Relaxed structures: Fm-3m BaO(100) on F-43m GaSb(100)

5 cells of BaO(100) on 4 of GaSb(100), with [031] along [01-1]; the film is strained by −0.9% and −0.9% in the plane and +0.9% along its normal. The learned potential PET-MAD placed the film on the substrate, for up to three pairs of terminations. DFT then relaxed up to 6 Å on each side of the interface, with the rest of the substrate held and the rest of the film rigid, and the same atoms of each slab alone.

The interface (35 Ba, 32 Ga, 35 O and 32 Sb atoms), relaxed in r2SCAN+rVV10:
134
Lattice="0 8.6404 0 -8.6404 0 0 0 0 56" pbc="T T F"
Ga -8.632 -0.001 7.168
Ga -4.312 4.32 7.168
Sb -6.141 0 7.284
Sb -2.484 0.003 7.288
Sb -6.805 4.323 7.288
Sb -1.821 4.32 7.284
Ga -6.482 2.159 8.891
Ga -2.161 2.16 8.893
Ga -6.481 6.48 8.893
Ga -2.162 6.48 8.891
Sb -4.321 2.171 10.464
Sb 0 2.151 10.465
Sb -4.32 6.472 10.465
Sb -0.001 6.491 10.464
Ga -4.32 0 11.983
Ga 0 0 11.983
Ga -4.32 4.32 11.983
Ga 0 4.32 11.983
Sb -6.48 0 13.511
Sb -2.16 0 13.511
Sb -6.48 4.32 13.511
Sb -2.16 4.32 13.511
Ga -6.48 2.16 15.038
Ga -2.16 2.16 15.038
Ga -6.48 6.48 15.038
Ga -2.16 6.48 15.038
Sb -4.32 2.16 16.566
Sb 0 2.16 16.566
Sb -4.32 6.48 16.566
Sb 0 6.48 16.566
Ga -4.32 0 18.093
Ga 0 0 18.093
Ga -4.32 4.32 18.093
Ga 0 4.32 18.093
Sb -6.48 0 19.621
Sb -2.16 0 19.621
Sb -6.48 4.32 19.621
Sb -2.16 4.32 19.621
Ga -6.48 2.16 21.148
Ga -2.16 2.16 21.148
Ga -6.48 6.48 21.148
Ga -2.16 6.48 21.148
Sb -4.32 2.16 22.675
Sb 0 2.16 22.675
Sb -4.32 6.48 22.675
Sb 0 6.48 22.675
Ga -4.32 0 24.203
Ga 0 0 24.203
Ga -4.32 4.32 24.203
Ga 0 4.32 24.203
Sb -2.172 0.039 25.7
Sb -2.148 4.285 25.7
Sb -6.476 0.052 25.772
Sb -6.486 4.269 25.77
Ga -2.157 6.483 27.138
Ga -6.478 6.479 27.218
Ga -2.163 2.162 27.288
Ga -6.487 2.162 27.446
Sb -4.282 6.117 28.715
Sb -0.031 6.848 28.715
Sb -0.111 2.038 29.005
Sb -4.222 2.29 28.998
Ga -0.782 4.571 29.791
Ga -3.561 8.404 29.791
O -1.277 4.717 31.613
O -3.073 8.267 31.616
Ba -2.177 2.177 32.027
Ba -5.81 0.507 32.101
Ba -7.186 3.856 32.112
Ba -3.997 5.554 32.06
Ba -0.356 7.443 32.051
O -6.495 6.5 32.42
O -8.227 1.288 32.522
O -4.772 3.064 32.519
O -5.581 0.433 34.882
O -2.179 2.18 34.909
O -7.416 3.929 34.882
Ba -1.305 4.763 34.932
O -3.819 5.698 34.879
Ba -6.498 6.503 34.944
O -0.539 7.301 34.881
Ba -3.051 8.238 34.928
Ba -8.239 1.323 34.997
Ba -4.757 3.034 34.997
Ba -5.635 0.453 37.735
O -8.227 1.317 37.735
Ba -2.178 2.181 37.735
O -4.77 3.045 37.735
Ba -7.362 3.909 37.735
O -1.314 4.773 37.735
Ba -3.906 5.637 37.735
O -6.498 6.501 37.735
Ba -0.45 7.365 37.735
O -3.042 8.229 37.735
O -5.635 0.453 40.517
Ba -8.227 1.317 40.517
O -2.178 2.181 40.517
Ba -4.77 3.045 40.517
O -7.362 3.909 40.517
Ba -1.314 4.773 40.517
O -3.906 5.637 40.517
Ba -6.498 6.501 40.517
O -0.45 7.365 40.517
Ba -3.042 8.229 40.517
Ba -5.635 0.453 43.3
O -8.227 1.317 43.3
Ba -2.178 2.181 43.3
O -4.77 3.045 43.3
Ba -7.362 3.909 43.3
O -1.314 4.773 43.3
Ba -3.906 5.637 43.3
O -6.498 6.501 43.3
Ba -0.45 7.365 43.3
O -3.042 8.229 43.3
Ba -8.225 1.319 46.096
Ba -4.769 3.047 46.096
Ba -1.313 4.776 46.096
Ba -6.497 6.504 46.096
Ba -3.041 8.232 46.096
O -5.643 0.455 46.157
O -2.187 2.183 46.157
O -7.371 3.911 46.157
O -3.915 5.639 46.157
O -0.459 7.367 46.157
O -8.23 1.306 48.702
O -4.774 3.034 48.702
O -1.318 4.762 48.702
O -6.502 6.49 48.702
O -3.046 8.219 48.702
Ba -5.635 0.449 48.849
Ba -2.179 2.177 48.849
Ba -7.363 3.905 48.849
Ba -3.907 5.634 48.849
Ba -0.451 7.362 48.849

The strained slab of Fm-3m BaO(100) alone (35 Ba and 35 O atoms), relaxed in r2SCAN+rVV10:
70
Lattice="0 8.6404 0 -8.6404 0 0 0 0 30.24" pbc="T T F"
Ba -5.641 0.458 6.799
Ba -2.185 2.185 6.798
Ba -7.37 3.914 6.799
Ba -3.914 5.641 6.799
Ba -0.457 7.369 6.798
O -8.235 1.312 6.944
O -4.778 3.039 6.944
O -1.322 4.769 6.944
O -6.506 6.496 6.944
O -3.05 8.224 6.944
O -5.643 0.457 9.463
Ba -8.233 1.32 9.548
O -2.187 2.185 9.463
Ba -4.776 3.048 9.549
O -7.371 3.913 9.462
Ba -1.321 4.776 9.549
O -3.915 5.641 9.463
Ba -6.505 6.505 9.549
O -0.459 7.369 9.462
Ba -3.048 8.232 9.548
Ba -5.639 0.457 12.343
O -8.231 1.321 12.343
Ba -2.183 2.185 12.343
O -4.775 3.049 12.343
Ba -7.367 3.913 12.343
O -1.319 4.777 12.343
Ba -3.911 5.641 12.343
O -6.503 6.505 12.343
Ba -0.455 7.369 12.343
O -3.047 8.233 12.343
O -5.639 0.457 15.126
Ba -8.231 1.321 15.126
O -2.183 2.185 15.126
Ba -4.775 3.049 15.126
O -7.367 3.913 15.126
Ba -1.319 4.777 15.126
O -3.911 5.641 15.126
Ba -6.503 6.505 15.126
O -0.455 7.369 15.126
Ba -3.047 8.233 15.126
Ba -5.639 0.457 17.909
O -8.231 1.321 17.909
Ba -2.183 2.185 17.909
O -4.775 3.049 17.909
Ba -7.367 3.913 17.909
O -1.319 4.777 17.909
Ba -3.911 5.641 17.909
O -6.503 6.505 17.909
Ba -0.455 7.369 17.909
O -3.047 8.233 17.909
Ba -8.23 1.324 20.704
Ba -4.774 3.052 20.704
Ba -1.317 4.78 20.704
Ba -6.502 6.508 20.704
Ba -3.045 8.236 20.704
O -5.648 0.459 20.765
O -2.192 2.187 20.765
O -7.376 3.915 20.765
O -3.92 5.643 20.765
O -0.464 7.371 20.765
O -8.235 1.31 23.31
O -4.779 3.039 23.31
O -1.322 4.767 23.31
O -6.507 6.495 23.31
O -3.05 8.223 23.31
Ba -5.639 0.454 23.458
Ba -2.183 2.182 23.458
Ba -7.368 3.91 23.458
Ba -3.911 5.638 23.458
Ba -0.455 7.366 23.458

The interface (35 Ba, 32 Ga, 35 O and 32 Sb atoms), relaxed in r2SCAN+rVV10:
134
Lattice="0 8.6404 0 -8.6404 0 0 0 0 57.6" pbc="T T F"
Sb -2.249 0.001 6.527
Sb -6.569 4.321 6.527
Ga -2.153 1.584 8.515
Ga -6.476 2.728 8.511
Ga -6.473 5.904 8.515
Ga -2.156 7.048 8.511
Sb -8.637 2.159 9.935
Sb -4.316 2.17 9.931
Sb -8.636 6.491 9.931
Sb -4.317 6.479 9.935
Ga -8.618 0.004 11.487
Ga -4.343 0.006 11.476
Ga -4.298 4.324 11.487
Ga -0.023 4.326 11.476
Sb -6.48 0 13.016
Sb -2.16 0 13.016
Sb -6.48 4.32 13.016
Sb -2.16 4.32 13.016
Ga -6.48 2.16 14.543
Ga -2.16 2.16 14.543
Ga -6.48 6.48 14.543
Ga -2.16 6.48 14.543
Sb -4.32 2.16 16.07
Sb 0 2.16 16.07
Sb -4.32 6.48 16.07
Sb 0 6.48 16.07
Ga -4.32 0 17.598
Ga 0 0 17.598
Ga -4.32 4.32 17.598
Ga 0 4.32 17.598
Sb -6.48 0 19.125
Sb -2.16 0 19.125
Sb -6.48 4.32 19.125
Sb -2.16 4.32 19.125
Ga -6.48 2.16 20.653
Ga -2.16 2.16 20.653
Ga -6.48 6.48 20.653
Ga -2.16 6.48 20.653
Sb -4.32 2.16 22.18
Sb 0 2.16 22.18
Sb -4.32 6.48 22.18
Sb 0 6.48 22.18
Ga -4.32 0 23.708
Ga 0 0 23.708
Ga -4.32 4.32 23.708
Ga 0 4.32 23.708
Sb -6.48 0 25.235
Sb -2.16 0 25.235
Sb -6.48 4.32 25.235
Sb -2.16 4.32 25.235
Ga -2.213 6.495 26.706
Ga -2.18 2.12 26.806
Ga -6.483 2.194 26.812
Ga -6.491 6.464 26.771
Sb -0.079 6.387 28.209
Sb -4.313 6.416 28.283
Sb -4.332 2.171 28.419
Sb -0.021 2.185 28.389
Ga -8.252 8.539 29.597
Ga -5.003 8.567 29.624
Ga -3.418 4.335 29.68
Ga -0.902 4.333 29.677
Sb -6.658 7.553 31.294
Sb -2.127 5.459 31.81
Ba -8.008 4.403 33.941
O -2.078 5.27 33.862
Ba -3.015 2.629 33.967
Ba -4.782 6.283 34.042
Ba -1.131 8.075 33.985
Ba -6.385 1.074 34.085
O -3.777 0.141 34.284
O -0.356 1.899 34.254
O -5.529 3.602 34.257
O -7.314 7.011 34.302
O -2.954 2.79 36.708
O -8.176 4.469 36.722
Ba -2.077 5.335 36.737
O -4.643 6.197 36.732
O -1.23 7.894 36.728
Ba -3.804 0.149 36.836
O -6.412 1.016 36.777
Ba -0.37 1.901 36.823
Ba -5.538 3.621 36.831
Ba -7.295 7.061 36.838
O -3.82 0.152 39.603
Ba -6.412 1.016 39.603
O -0.363 1.88 39.603
Ba -2.955 2.744 39.603
O -5.548 3.608 39.603
Ba -8.14 4.472 39.603
O -2.091 5.336 39.603
Ba -4.684 6.2 39.603
O -7.276 7.064 39.603
Ba -1.227 7.928 39.603
Ba -3.82 0.152 42.386
O -6.412 1.016 42.386
Ba -0.363 1.88 42.386
O -2.955 2.744 42.386
Ba -5.548 3.608 42.386
O -8.14 4.472 42.386
Ba -2.091 5.336 42.386
O -4.684 6.2 42.386
Ba -7.276 7.064 42.386
O -1.227 7.928 42.386
O -3.82 0.152 45.168
Ba -6.412 1.016 45.168
O -0.363 1.88 45.168
Ba -2.955 2.744 45.168
O -5.548 3.608 45.168
Ba -8.14 4.472 45.168
O -2.091 5.336 45.168
Ba -4.684 6.2 45.168
O -7.276 7.064 45.168
Ba -1.227 7.928 45.168
Ba -3.818 0.155 47.964
O -6.42 1.018 48.025
Ba -0.362 1.883 47.964
O -2.964 2.746 48.025
Ba -5.546 3.611 47.964
O -8.149 4.474 48.025
Ba -2.09 5.339 47.964
O -4.692 6.202 48.025
Ba -7.274 7.067 47.964
O -1.236 7.93 48.025
O -3.823 0.141 50.57
O -0.367 1.869 50.57
O -5.551 3.598 50.57
O -2.095 5.326 50.57
O -7.279 7.054 50.57
Ba -6.412 1.013 50.718
Ba -2.956 2.741 50.718
Ba -8.14 4.469 50.718
Ba -4.684 6.197 50.718
Ba -1.228 7.925 50.718
